Relaxed structures from a DFT study of an adlayer of Cp on Ni/Si-terminated NiSi(010) (axes b < a < c)

They can include metastable forms and reference structures, such as a clean host or a free molecule. Learned potentials proposed many of the starting structures, and made any amorphous part.

A slab (C10H10Ni60Si60), relaxed in rev-vdW-DF2 with the first 48 atoms held:
140
Lattice="15.2252 0 0 -4.7476 11.3801 0 0 0 25" pbc="T T F"
Ni 6.304 1.151 6
Ni 13.917 1.151 6
Ni 0.941 2.584 6
Ni 8.554 2.584 6
Si 3.21 2.788 6
Si 10.822 2.788 6
Si -1.292 3.429 6
Si 6.32 3.429 6
Ni 2.184 4.944 6
Ni 9.797 4.944 6
Ni 4.434 6.378 6
Ni 12.046 6.378 6
Si -0.91 6.582 6
Si 6.702 6.582 6
Si 2.2 7.222 6
Si 9.813 7.222 6
Ni -1.936 8.738 6
Ni 5.677 8.738 6
Ni 0.314 10.171 6
Ni 7.926 10.171 6
Si 2.582 10.375 6
Si 10.195 10.375 6
Si -1.92 11.015 6
Si 5.693 11.015 6
Si 4.785 0.365 7.682
Si 12.397 0.365 7.682
Si 0.283 1.005 7.682
Si 7.895 1.005 7.682
Ni 2.552 1.209 7.682
Ni 10.164 1.209 7.682
Ni 4.801 2.643 7.682
Ni 12.414 2.643 7.682
Si 0.665 4.158 7.682
Si 8.277 4.158 7.682
Si 3.775 4.798 7.682
Si 11.388 4.798 7.682
Ni -1.569 5.003 7.682
Ni 6.044 5.003 7.682
Ni 0.681 6.436 7.682
Ni 8.294 6.436 7.682
Si 4.157 7.952 7.682
Si 11.77 7.952 7.682
Si -0.345 8.592 7.682
Si 7.268 8.592 7.682
Ni 1.924 8.796 7.682
Ni 9.537 8.796 7.682
Ni -3.439 10.229 7.682
Ni 4.174 10.229 7.682
Ni 13.925 1.133 9.315
Ni 0.946 2.588 9.335
Ni 8.544 2.605 9.349
Si 3.239 2.82 9.349
Si 10.801 2.848 9.291
Si -1.247 3.438 9.328
Ni 9.787 4.957 9.341
Si 2.533 10.382 9.317
Si 5.724 10.934 9.282
Si -1.912 10.972 9.319
Ni 6.27 1.161 9.38
Si 6.333 3.449 9.381
Ni 2.188 4.939 9.379
Ni 4.413 6.378 9.41
Ni 12.018 6.377 9.435
Si -0.941 6.573 9.355
Si 6.687 6.554 9.359
Si 2.174 7.217 9.355
Si 9.81 7.236 9.37
Ni -1.955 8.716 9.394
Ni 5.667 8.691 9.405
Ni 7.94 10.119 9.352
Ni 0.281 10.162 9.361
Si 10.193 10.346 9.361
Ni 10.205 1.179 10.805
Si 7.932 1.032 10.944
Ni 2.532 1.212 10.871
Ni 12.449 2.634 10.871
Si 12.393 0.373 10.96
Si 0.255 1.011 11.017
Si 0.646 4.166 11.034
Si 3.856 4.739 11.034
Ni 8.295 6.444 11.014
Ni 0.642 6.46 11.03
Si 4.042 8.012 11.041
Ni 1.871 8.815 11.023
Ni 4.124 10.278 10.97
Si 4.76 0.361 11.111
Ni 4.816 2.667 11.066
Si 8.426 4.186 11.11
Si 11.365 4.701 11.07
Ni -1.561 4.969 11.082
Ni 6.128 4.98 11.121
Si 11.758 7.983 11.116
Si -0.372 8.63 11.105
Si 7.304 8.567 11.082
Ni 9.555 8.752 11.127
Ni -3.468 10.247 11.058
Ni 6.347 1.295 12.518
Ni 8.73 2.417 12.484
Ni 0.925 2.529 12.549
Ni 2.205 4.822 12.502
Ni 11.974 6.319 12.534
Ni 4.321 6.379 12.479
Ni 5.589 8.812 12.452
Ni 7.853 10.211 12.545
Si 2.431 10.583 12.483
Ni 13.817 1.17 12.561
Si -0.994 6.647 12.646
Si 6.559 6.719 12.645
Si 5.734 11.112 12.611
Si -1.955 11.186 12.649
Si 11.026 2.525 12.668
Si 3.191 2.713 12.704
Si -1.223 3.397 12.71
Si 2.158 7.113 12.697
Ni -1.989 8.829 12.724
Si 10.089 10.491 12.659
Si 9.764 6.981 12.754
Ni 0.231 10.181 12.815
Si 6.725 3.56 12.866
Ni 9.985 4.611 12.864
C 7.375 6.239 14.299
C -0.226 7.129 14.344
C 1.241 7.667 14.335
C 7.334 4.679 14.435
C 8.858 6.706 14.466
C -1.12 8.355 14.54
C 1.097 9.151 14.573
C 8.766 4.311 14.699
C 9.596 5.423 14.79
C -0.249 9.502 14.768
H 1.914 9.734 15.002
H 9.04 3.327 15.082
H -0.377 6.347 15.105
H 6.762 6.696 15.093
H -2.035 8.256 15.136
H 1.824 7.221 15.161
H 8.976 7.499 15.218
H 6.692 4.374 15.281
H 10.584 5.416 15.256
H -0.589 10.419 15.253

A slab (C15H15Ni60Si60), relaxed in rev-vdW-DF2 with the first 48 atoms held:
150
Lattice="15.2252 0 0 -4.7476 11.3801 0 0 0 25" pbc="T T F"
Ni 6.304 1.151 6
Ni 13.917 1.151 6
Ni 0.941 2.584 6
Ni 8.554 2.584 6
Si 3.21 2.788 6
Si 10.822 2.788 6
Si -1.292 3.429 6
Si 6.32 3.429 6
Ni 2.184 4.944 6
Ni 9.797 4.944 6
Ni 4.434 6.378 6
Ni 12.046 6.378 6
Si -0.91 6.582 6
Si 6.702 6.582 6
Si 2.2 7.222 6
Si 9.813 7.222 6
Ni -1.936 8.738 6
Ni 5.677 8.738 6
Ni 0.314 10.171 6
Ni 7.926 10.171 6
Si 2.582 10.375 6
Si 10.195 10.375 6
Si -1.92 11.015 6
Si 5.693 11.015 6
Si 4.785 0.365 7.682
Si 12.397 0.365 7.682
Si 0.283 1.005 7.682
Si 7.895 1.005 7.682
Ni 2.552 1.209 7.682
Ni 10.164 1.209 7.682
Ni 4.801 2.643 7.682
Ni 12.414 2.643 7.682
Si 0.665 4.158 7.682
Si 8.277 4.158 7.682
Si 3.775 4.798 7.682
Si 11.388 4.798 7.682
Ni -1.569 5.003 7.682
Ni 6.044 5.003 7.682
Ni 0.681 6.436 7.682
Ni 8.294 6.436 7.682
Si 4.157 7.952 7.682
Si 11.77 7.952 7.682
Si -0.345 8.592 7.682
Si 7.268 8.592 7.682
Ni 1.924 8.796 7.682
Ni 9.537 8.796 7.682
Ni -3.439 10.229 7.682
Ni 4.174 10.229 7.682
Si 6.424 3.339 9.227
Si 6.615 6.668 9.228
Si 3.103 2.827 9.261
Ni 9.817 4.942 9.309
Ni 2.15 4.967 9.339
Si 9.913 7.261 9.334
Ni 5.638 8.769 9.344
Si -1.933 10.997 9.348
Ni 6.314 1.081 9.363
Ni 13.882 1.145 9.418
Ni 8.583 2.527 9.361
Ni 0.885 2.585 9.391
Si 10.833 2.765 9.377
Si -1.336 3.415 9.375
Ni 4.382 6.393 9.374
Ni 12.077 6.372 9.389
Si -0.864 6.561 9.383
Si 2.216 7.259 9.376
Ni -1.906 8.709 9.377
Ni 0.294 10.131 9.41
Ni 7.869 10.186 9.432
Si 2.563 10.327 9.359
Si 10.148 10.369 9.358
Si 5.633 11.052 9.393
Ni 4.789 2.667 10.712
Ni 6.075 4.963 10.713
Ni 8.288 6.444 10.674
Si 8.253 4.201 10.939
Si 4.707 0.412 10.969
Ni 2.551 1.231 11.031
Si 3.758 4.773 11.004
Si 11.325 4.804 11.043
Ni -1.541 4.966 11.031
Si 11.788 8.025 11.034
Si 7.263 8.476 11.041
Ni 4.115 10.248 11.044
Ni -3.441 10.266 11.005
Si 12.258 0.422 11.068
Si 0.32 1.015 11.074
Si 7.836 1.023 11.148
Si 0.716 4.199 11.104
Ni 0.782 6.446 11.06
Si 4.359 7.966 11.148
Si -0.29 8.49 11.13
Ni 2 8.752 11.149
Ni 9.551 8.778 11.092
Ni 10.082 1.209 11.172
Ni 12.281 2.7 11.173
Ni 13.85 1.157 12.446
Ni 12.039 6.335 12.424
Ni 6.076 1.283 12.522
Ni 4.773 6.098 12.508
Ni 7.813 10.122 12.455
Ni 0.146 10.216 12.492
Ni 8.272 2.733 12.582
Si 3.464 2.797 12.585
Si 6.091 3.645 12.628
Ni 9.553 5.247 12.566
Si 7.115 6.325 12.628
Si 10.058 10.486 12.602
Ni 1.081 2.589 12.663
Si 10.486 3.061 12.665
Si -1.216 3.389 12.651
Si -0.914 6.481 12.683
Ni -1.898 8.565 12.72
Si 2.38 10.512 12.67
Si 5.626 10.746 12.741
Si -2.029 10.937 12.736
Ni 2.31 4.953 12.817
Si 2.701 7.251 12.819
Si 10.129 7.473 12.928
Ni 5.927 8.364 12.872
C -0.287 5.641 14.336
C 3.256 9.98 14.289
C 10.836 10.118 14.304
C -0.743 4.147 14.352
C 3.256 8.409 14.388
C 0.538 3.329 14.5
C 1.215 5.587 14.547
C 10.797 8.568 14.484
C 4.732 10.469 14.453
C -2.911 10.601 14.458
C 1.636 4.25 14.724
C 4.696 8.073 14.674
C -2.986 8.204 14.661
C -2.151 9.314 14.711
C 5.496 9.204 14.784
H -2.697 7.216 15.024
H 0.505 2.383 15.056
H -1.491 3.945 15.136
H 1.707 6.392 15.092
H 4.983 7.095 15.066
H -1.141 9.304 15.127
H 2.655 10.39 15.117
H 10.197 10.607 15.057
H 2.568 3.954 15.208
H -0.746 6.196 15.175
H 2.623 8.105 15.241
H 4.837 11.272 15.197
H -2.779 11.359 15.247
H 6.479 9.222 15.259
H 10.199 8.268 15.363

A slab (C15H15Ni60Si60), relaxed in rev-vdW-DF2 with the first 48 atoms held:
150
Lattice="15.2252 0 0 -4.7476 11.3801 0 0 0 25" pbc="T T F"
Ni 6.304 1.151 6
Ni 13.917 1.151 6
Ni 0.941 2.584 6
Ni 8.554 2.584 6
Si 3.21 2.788 6
Si 10.822 2.788 6
Si -1.292 3.429 6
Si 6.32 3.429 6
Ni 2.184 4.944 6
Ni 9.797 4.944 6
Ni 4.434 6.378 6
Ni 12.046 6.378 6
Si -0.91 6.582 6
Si 6.702 6.582 6
Si 2.2 7.222 6
Si 9.813 7.222 6
Ni -1.936 8.738 6
Ni 5.677 8.738 6
Ni 0.314 10.171 6
Ni 7.926 10.171 6
Si 2.582 10.375 6
Si 10.195 10.375 6
Si -1.92 11.015 6
Si 5.693 11.015 6
Si 4.785 0.365 7.682
Si 12.397 0.365 7.682
Si 0.283 1.005 7.682
Si 7.895 1.005 7.682
Ni 2.552 1.209 7.682
Ni 10.164 1.209 7.682
Ni 4.801 2.643 7.682
Ni 12.414 2.643 7.682
Si 0.665 4.158 7.682
Si 8.277 4.158 7.682
Si 3.775 4.798 7.682
Si 11.388 4.798 7.682
Ni -1.569 5.003 7.682
Ni 6.044 5.003 7.682
Ni 0.681 6.436 7.682
Ni 8.294 6.436 7.682
Si 4.157 7.952 7.682
Si 11.77 7.952 7.682
Si -0.345 8.592 7.682
Si 7.268 8.592 7.682
Ni 1.924 8.796 7.682
Ni 9.537 8.796 7.682
Ni -3.439 10.229 7.682
Ni 4.174 10.229 7.682
Si 3.115 2.856 9.246
Si 6.414 3.35 9.227
Ni 8.59 2.525 9.341
Ni 2.139 4.977 9.345
Si 6.65 6.65 9.273
Si 9.868 7.217 9.308
Ni 5.641 8.757 9.339
Si 10.147 10.391 9.333
Si -1.927 10.966 9.324
Ni 6.317 1.095 9.351
Ni 13.891 1.154 9.422
Ni 0.882 2.603 9.388
Si 10.85 2.76 9.391
Si -1.329 3.438 9.39
Ni 9.829 4.925 9.354
Ni 4.393 6.391 9.379
Ni 12.069 6.373 9.409
Si -0.868 6.562 9.383
Si 2.211 7.263 9.389
Ni -1.917 8.69 9.393
Ni 0.296 10.119 9.411
Ni 7.869 10.184 9.412
Si 2.564 10.329 9.357
Si 5.651 11.039 9.376
Ni 4.792 2.683 10.745
Ni 6.066 4.955 10.763
Ni 8.296 6.433 10.836
Si 4.745 0.436 10.936
Ni 2.545 1.266 10.91
Si 8.225 4.156 10.919
Si 3.734 4.761 10.999
Si 11.737 8.005 11.044
Si 7.227 8.488 11.046
Ni 9.516 8.797 10.982
Ni -3.465 10.247 10.997
Ni 4.131 10.244 11.036
Si 12.306 0.413 11.066
Si 0.318 1.006 11.077
Si 7.865 1.008 11.109
Ni 10.118 1.181 11.144
Si 0.731 4.196 11.132
Si 11.384 4.81 11.099
Ni -1.544 5.004 11.079
Ni 0.746 6.456 11.078
Si 4.324 7.976 11.127
Ni 12.353 2.679 11.164
Si -0.326 8.499 11.174
Ni 1.99 8.752 11.159
Ni 13.899 1.088 12.518
Ni 6.13 1.276 12.506
Ni 9.61 4.999 12.507
Ni 4.659 6.146 12.465
Ni 7.81 10.123 12.456
Ni 0.229 10.234 12.458
Si -1.859 11.006 12.482
Ni 8.36 2.675 12.56
Si 3.45 2.777 12.598
Si 6.215 3.596 12.644
Ni 12.011 6.416 12.608
Si 9.814 7.243 12.615
Ni 1.099 2.547 12.69
Si 10.595 2.92 12.683
Si -1.178 3.357 12.658
Si 6.937 6.296 12.669
Si -0.921 6.514 12.726
Si 10.072 10.361 12.651
Si 2.438 10.518 12.666
Si 5.63 10.762 12.747
Ni 2.298 4.947 12.827
Si 2.664 7.275 12.849
Ni -1.997 8.716 12.772
Ni 5.882 8.375 12.876
C 10.273 8.018 14.325
C 10.667 9.527 14.318
C 3.269 10.004 14.303
C -0.733 4.14 14.355
C -0.28 5.638 14.361
C 3.242 8.437 14.42
C 0.543 3.315 14.534
C 11.585 7.243 14.47
C 4.747 10.48 14.466
C 1.222 5.578 14.565
C -3.076 9.527 14.576
C 1.641 4.24 14.743
C 4.679 8.087 14.7
C -2.584 8.225 14.731
C 5.497 9.206 14.795
H 11.574 6.307 15.045
H -2.568 10.395 15.001
H 0.498 2.394 15.127
H -1.499 3.938 15.121
H 1.72 6.38 15.111
H 4.96 7.104 15.083
H 9.535 7.779 15.109
H 10.144 10.078 15.12
H 2.659 10.437 15.113
H 2.577 3.945 15.22
H -0.736 6.157 15.223
H -1.646 7.987 15.233
H 4.86 11.28 15.213
H 2.605 8.149 15.277
H 6.484 9.212 15.263

A slab (C15H15Ni60Si60), relaxed in rev-vdW-DF2 with the first 48 atoms held:
150
Lattice="15.2252 0 0 -4.7476 11.3801 0 0 0 25" pbc="T T F"
Ni 6.304 1.151 6
Ni 13.917 1.151 6
Ni 0.941 2.584 6
Ni 8.554 2.584 6
Si 3.21 2.788 6
Si 10.822 2.788 6
Si -1.292 3.429 6
Si 6.32 3.429 6
Ni 2.184 4.944 6
Ni 9.797 4.944 6
Ni 4.434 6.378 6
Ni 12.046 6.378 6
Si -0.91 6.582 6
Si 6.702 6.582 6
Si 2.2 7.222 6
Si 9.813 7.222 6
Ni -1.936 8.738 6
Ni 5.677 8.738 6
Ni 0.314 10.171 6
Ni 7.926 10.171 6
Si 2.582 10.375 6
Si 10.195 10.375 6
Si -1.92 11.015 6
Si 5.693 11.015 6
Si 4.785 0.365 7.682
Si 12.397 0.365 7.682
Si 0.283 1.005 7.682
Si 7.895 1.005 7.682
Ni 2.552 1.209 7.682
Ni 10.164 1.209 7.682
Ni 4.801 2.643 7.682
Ni 12.414 2.643 7.682
Si 0.665 4.158 7.682
Si 8.277 4.158 7.682
Si 3.775 4.798 7.682
Si 11.388 4.798 7.682
Ni -1.569 5.003 7.682
Ni 6.044 5.003 7.682
Ni 0.681 6.436 7.682
Ni 8.294 6.436 7.682
Si 4.157 7.952 7.682
Si 11.77 7.952 7.682
Si -0.345 8.592 7.682
Si 7.268 8.592 7.682
Ni 1.924 8.796 7.682
Ni 9.537 8.796 7.682
Ni -3.439 10.229 7.682
Ni 4.174 10.229 7.682
Ni 13.917 1.12 9.347
Si 10.776 2.797 9.335
Si -1.269 3.38 9.309
Ni 2.207 4.894 9.344
Si -0.961 6.59 9.296
Si 2.288 7.167 9.258
Ni -1.95 8.741 9.319
Si 2.565 10.437 9.318
Ni 6.268 1.168 9.369
Ni 0.943 2.534 9.394
Ni 8.504 2.616 9.418
Si 3.199 2.747 9.364
Si 6.276 3.45 9.382
Ni 9.763 4.954 9.404
Ni 4.447 6.359 9.365
Ni 12.025 6.362 9.365
Si 6.714 6.574 9.367
Si 9.818 7.226 9.377
Ni 5.67 8.736 9.403
Ni 0.272 10.188 9.392
Ni 7.93 10.171 9.356
Si 10.197 10.353 9.351
Si -1.921 11.041 9.365
Si 5.689 11.023 9.367
Ni 0.735 6.41 10.809
Ni 1.912 8.792 10.809
Ni -1.508 4.933 10.946
Si 12.366 0.426 10.999
Si 7.905 0.966 11.016
Ni 12.407 2.666 10.974
Si 0.668 4.169 11.001
Si 11.439 4.762 11.003
Si -0.369 8.481 11
Si 7.342 8.626 10.998
Ni -3.391 10.215 10.994
Ni 4.137 10.267 11.013
Si 4.736 0.384 11.087
Si 0.279 0.95 11.078
Ni 10.157 1.238 11.053
Ni 4.732 2.67 11.066
Si 8.178 4.264 11.086
Si 3.705 4.847 11.136
Ni 5.973 5.029 11.072
Ni 8.26 6.529 11.109
Si 4.112 7.95 11.08
Si -3.322 7.964 11.084
Ni 9.635 8.754 11.084
Ni 2.547 1.152 11.183
Ni 7.933 10.163 12.445
Ni 6.298 1.032 12.54
Ni 0.775 2.624 12.543
Ni 8.404 2.594 12.475
Ni 9.804 5.08 12.459
Ni 12.236 6.242 12.463
Si 6.462 6.821 12.504
Ni 5.653 8.925 12.478
Ni 0.302 10.045 12.479
Ni 13.891 1.052 12.635
Si 10.65 2.955 12.572
Si -0.65 6.377 12.644
Si 2.088 7.422 12.603
Si 10.18 10.4 12.603
Si 3.044 2.889 12.654
Si 6.234 3.333 12.743
Si 13.791 3.38 12.746
Ni 1.99 5.089 12.734
Si 2.551 10.319 12.669
Ni 4.267 6.409 12.81
Si 10.196 7.317 12.837
Ni -1.724 8.414 12.812
Si -1.925 10.757 12.759
Si 5.919 11.216 12.82
C 11.389 2.498 14.262
C 10.926 9.956 14.294
C 11.332 0.942 14.385
C 12.87 2.966 14.447
C 3.797 3.379 14.35
C 5.266 3.912 14.36
C 10.866 8.396 14.419
C 12.774 0.561 14.531
C -2.818 10.42 14.48
C 13.619 1.665 14.645
C 2.891 4.599 14.557
C 5.112 5.399 14.577
C -2.919 8.018 14.636
C 3.764 5.748 14.769
C -2.083 9.126 14.758
H 8.302 10.941 14.875
H 10.749 2.969 15.025
H 5.923 5.99 15.008
H -2.644 7.026 15.002
H -0.608 1.626 15.088
H 3.641 2.59 15.104
H 10.308 10.417 15.081
H 5.829 3.481 15.208
H 2.002 4.491 15.188
H 3.424 6.671 15.242
H -1.093 9.102 15.219
H 10.75 0.623 15.269
H 12.994 3.688 15.27
H 10.253 8.091 15.287
H -2.704 11.184 15.265

A slab (C15H15Ni60Si60), relaxed in rev-vdW-DF2 with the first 48 atoms held:
150
Lattice="15.2252 0 0 -4.7476 11.3801 0 0 0 25" pbc="T T F"
Ni 6.304 1.151 6
Ni 13.917 1.151 6
Ni 0.941 2.584 6
Ni 8.554 2.584 6
Si 3.21 2.788 6
Si 10.822 2.788 6
Si -1.292 3.429 6
Si 6.32 3.429 6
Ni 2.184 4.944 6
Ni 9.797 4.944 6
Ni 4.434 6.378 6
Ni 12.046 6.378 6
Si -0.91 6.582 6
Si 6.702 6.582 6
Si 2.2 7.222 6
Si 9.813 7.222 6
Ni -1.936 8.738 6
Ni 5.677 8.738 6
Ni 0.314 10.171 6
Ni 7.926 10.171 6
Si 2.582 10.375 6
Si 10.195 10.375 6
Si -1.92 11.015 6
Si 5.693 11.015 6
Si 4.785 0.365 7.682
Si 12.397 0.365 7.682
Si 0.283 1.005 7.682
Si 7.895 1.005 7.682
Ni 2.552 1.209 7.682
Ni 10.164 1.209 7.682
Ni 4.801 2.643 7.682
Ni 12.414 2.643 7.682
Si 0.665 4.158 7.682
Si 8.277 4.158 7.682
Si 3.775 4.798 7.682
Si 11.388 4.798 7.682
Ni -1.569 5.003 7.682
Ni 6.044 5.003 7.682
Ni 0.681 6.436 7.682
Ni 8.294 6.436 7.682
Si 4.157 7.952 7.682
Si 11.77 7.952 7.682
Si -0.345 8.592 7.682
Si 7.268 8.592 7.682
Ni 1.924 8.796 7.682
Ni 9.537 8.796 7.682
Ni -3.439 10.229 7.682
Ni 4.174 10.229 7.682
Ni 13.94 1.109 9.346
Ni 0.957 2.552 9.348
Ni 8.534 2.604 9.346
Si 10.786 2.854 9.269
Si -1.219 3.392 9.277
Ni 9.77 4.96 9.333
Si -0.946 6.618 9.316
Si 2.184 7.199 9.345
Si 2.509 10.395 9.302
Si 5.741 10.936 9.269
Ni 6.253 1.162 9.398
Si 3.246 2.764 9.382
Si 6.322 3.446 9.387
Ni 2.196 4.907 9.41
Ni 4.43 6.379 9.39
Ni 12 6.39 9.409
Si 6.704 6.552 9.358
Si 9.795 7.247 9.38
Ni -1.966 8.741 9.396
Ni 5.678 8.689 9.391
Ni 7.951 10.118 9.371
Ni 0.256 10.186 9.392
Si 10.204 10.336 9.37
Si -1.936 11.016 9.357
Ni 10.216 1.19 10.784
Ni 12.454 2.633 10.837
Si 7.948 1.024 10.934
Ni -1.59 4.988 10.896
Ni 4.143 10.28 10.906
Si 12.393 0.383 10.973
Ni 2.512 1.192 11.027
Si 0.575 4.111 11.047
Si 11.342 4.691 11.026
Si 3.906 4.779 11.01
Ni 0.639 6.441 10.986
Ni 8.295 6.441 11.036
Si 4.052 8.024 11.014
Ni 1.878 8.824 11.003
Si 0.239 1.043 11.112
Ni 4.838 2.666 11.128
Si 8.439 4.175 11.122
Ni 6.153 4.986 11.127
Si 11.74 7.96 11.108
Si -0.347 8.578 11.06
Si 7.3 8.561 11.077
Ni -3.481 10.242 11.069
Si 4.733 0.356 11.206
Ni 9.552 8.731 11.185
Ni 2.165 4.941 12.357
Ni 5.588 8.829 12.445
Ni 6.398 1.262 12.521
Ni 8.767 2.393 12.491
Si 3.02 2.907 12.484
Ni 12.016 6.255 12.506
Ni 4.325 6.419 12.477
Ni 7.82 10.226 12.531
Si 2.464 10.552 12.465
Si -0.951 6.574 12.624
Ni -1.954 8.695 12.635
Si 5.686 11.132 12.609
Ni 13.754 1.264 12.697
Si 11.075 2.512 12.681
Si -1.422 3.576 12.657
Si 6.562 6.727 12.666
Si 2.153 7.175 12.662
Si 10.074 10.464 12.659
Si -2.018 10.984 12.719
Ni 0.784 2.601 12.799
Si 9.793 6.945 12.765
Ni 0.246 10.107 12.81
Si 6.734 3.532 12.857
Ni 10.012 4.587 12.862
C 7.396 6.219 14.308
C -0.209 7.102 14.333
C 1.258 7.637 14.332
C 1.793 0.153 14.363
C 7.343 4.655 14.424
C -4.414 10.973 14.354
C 14.634 0.799 14.541
C 8.885 6.67 14.478
C -1.101 8.337 14.501
C 1.619 1.637 14.582
C 1.122 9.108 14.607
C 8.772 4.276 14.693
C 0.262 1.962 14.76
C 9.61 5.378 14.797
C -0.218 9.474 14.769
H 2.413 2.239 15.029
H 1.946 9.694 15.018
H 9.038 3.284 15.065
H -0.371 6.34 15.113
H 6.793 6.667 15.115
H 1.857 7.153 15.124
H -2.025 8.236 15.086
H 10.665 10.19 15.116
H 13.734 0.68 15.156
H -0.099 2.877 15.232
H 9.006 7.457 15.238
H -2.399 11.108 15.218
H 6.698 4.35 15.269
H 10.598 5.358 15.262
H -0.54 10.39 15.266

A slab (C20H20Ni60Si60), relaxed in rev-vdW-DF2 with the first 48 atoms held:
160
Lattice="15.2252 0 0 -4.7476 11.3801 0 0 0 25" pbc="T T F"
Ni 6.304 1.151 6
Ni 13.917 1.151 6
Ni 0.941 2.584 6
Ni 8.554 2.584 6
Si 3.21 2.788 6
Si 10.822 2.788 6
Si -1.292 3.429 6
Si 6.32 3.429 6
Ni 2.184 4.944 6
Ni 9.797 4.944 6
Ni 4.434 6.378 6
Ni 12.046 6.378 6
Si -0.91 6.582 6
Si 6.702 6.582 6
Si 2.2 7.222 6
Si 9.813 7.222 6
Ni -1.936 8.738 6
Ni 5.677 8.738 6
Ni 0.314 10.171 6
Ni 7.926 10.171 6
Si 2.582 10.375 6
Si 10.195 10.375 6
Si -1.92 11.015 6
Si 5.693 11.015 6
Si 4.785 0.365 7.682
Si 12.397 0.365 7.682
Si 0.283 1.005 7.682
Si 7.895 1.005 7.682
Ni 2.552 1.209 7.682
Ni 10.164 1.209 7.682
Ni 4.801 2.643 7.682
Ni 12.414 2.643 7.682
Si 0.665 4.158 7.682
Si 8.277 4.158 7.682
Si 3.775 4.798 7.682
Si 11.388 4.798 7.682
Ni -1.569 5.003 7.682
Ni 6.044 5.003 7.682
Ni 0.681 6.436 7.682
Ni 8.294 6.436 7.682
Si 4.157 7.952 7.682
Si 11.77 7.952 7.682
Si -0.345 8.592 7.682
Si 7.268 8.592 7.682
Ni 1.924 8.796 7.682
Ni 9.537 8.796 7.682
Ni -3.439 10.229 7.682
Ni 4.174 10.229 7.682
Si 3.17 2.802 9.314
Si 10.783 2.802 9.314
Si -1.25 3.42 9.321
Si 6.362 3.42 9.321
Ni 2.171 4.95 9.334
Ni 9.784 4.95 9.334
Si 2.546 10.369 9.342
Si 10.158 10.369 9.342
Ni 6.297 1.139 9.379
Ni 13.909 1.139 9.379
Ni 0.931 2.575 9.389
Ni 8.543 2.575 9.389
Ni 4.43 6.37 9.392
Ni 12.043 6.37 9.392
Si -0.896 6.577 9.358
Si 6.716 6.577 9.358
Si 2.217 7.235 9.358
Si 9.829 7.235 9.358
Ni -1.939 8.723 9.352
Ni 5.673 8.723 9.352
Ni 0.274 10.151 9.391
Ni 7.887 10.151 9.391
Si -1.958 11.009 9.356
Si 5.655 11.009 9.356
Ni 4.779 2.67 10.916
Ni 12.392 2.67 10.915
Si 4.674 0.407 10.966
Si 12.286 0.407 10.965
Si 3.731 4.74 11.043
Si 11.343 4.739 11.042
Ni -1.512 4.958 10.989
Ni 6.101 4.958 10.989
Ni 0.752 6.453 11.035
Ni 8.364 6.453 11.035
Si 4.171 8.027 11.022
Si 11.784 8.027 11.022
Ni -3.478 10.267 11.021
Ni 4.134 10.267 11.021
Si 0.273 1.017 11.088
Si 7.885 1.017 11.088
Ni 2.514 1.215 11.077
Ni 10.126 1.215 11.077
Si 0.731 4.199 11.085
Si 8.344 4.199 11.085
Si -0.344 8.498 11.083
Si 7.269 8.498 11.083
Ni 1.922 8.799 11.068
Ni 9.535 8.799 11.068
Ni 4.484 6.312 12.358
Ni 12.096 6.312 12.358
Ni 6.159 1.174 12.464
Ni 13.772 1.174 12.464
Ni 0.122 10.203 12.471
Ni 7.735 10.203 12.471
Si -1.275 3.413 12.632
Si 6.338 3.413 12.632
Si 2.379 10.484 12.599
Si 9.992 10.484 12.599
Ni 0.98 2.586 12.667
Ni 8.592 2.586 12.667
Si 3.297 2.801 12.659
Si 10.91 2.801 12.659
Si -0.894 6.477 12.657
Si 6.719 6.477 12.657
Ni -1.898 8.547 12.715
Ni 5.715 8.547 12.715
Ni 2.221 4.976 12.83
Ni 9.834 4.976 12.83
Si 2.499 7.328 12.794
Si 10.112 7.328 12.794
Si -2.061 10.9 12.77
Si 5.551 10.9 12.77
C -0.349 5.651 14.339
C 7.264 5.651 14.339
C 3.154 10.02 14.271
C 10.766 10.02 14.271
C -0.812 4.16 14.35
C 6.8 4.16 14.35
C 3.126 8.457 14.377
C 10.739 8.457 14.376
C 0.465 3.335 14.511
C 8.078 3.335 14.511
C -2.986 10.511 14.464
C 4.627 10.511 14.464
C 1.146 5.597 14.581
C 8.758 5.597 14.58
C -3.039 8.106 14.57
C 4.574 8.106 14.57
C 1.562 4.259 14.746
C 9.175 4.26 14.746
C -2.22 9.226 14.7
C 5.392 9.226 14.7
H -2.753 7.113 14.924
H 4.86 7.113 14.924
H 0.421 2.399 15.082
H 8.034 2.399 15.081
H -1.57 3.959 15.125
H 6.043 3.959 15.125
H 1.64 6.401 15.124
H 9.253 6.401 15.124
H 2.513 10.459 15.054
H 10.126 10.459 15.054
H 2.489 3.958 15.236
H 10.102 3.958 15.236
H -0.834 6.218 15.154
H 6.779 6.218 15.154
H -1.23 9.213 15.16
H 6.383 9.213 15.16
H 2.539 8.152 15.262
H 10.152 8.152 15.262
H -2.883 11.25 15.275
H 4.729 11.25 15.274
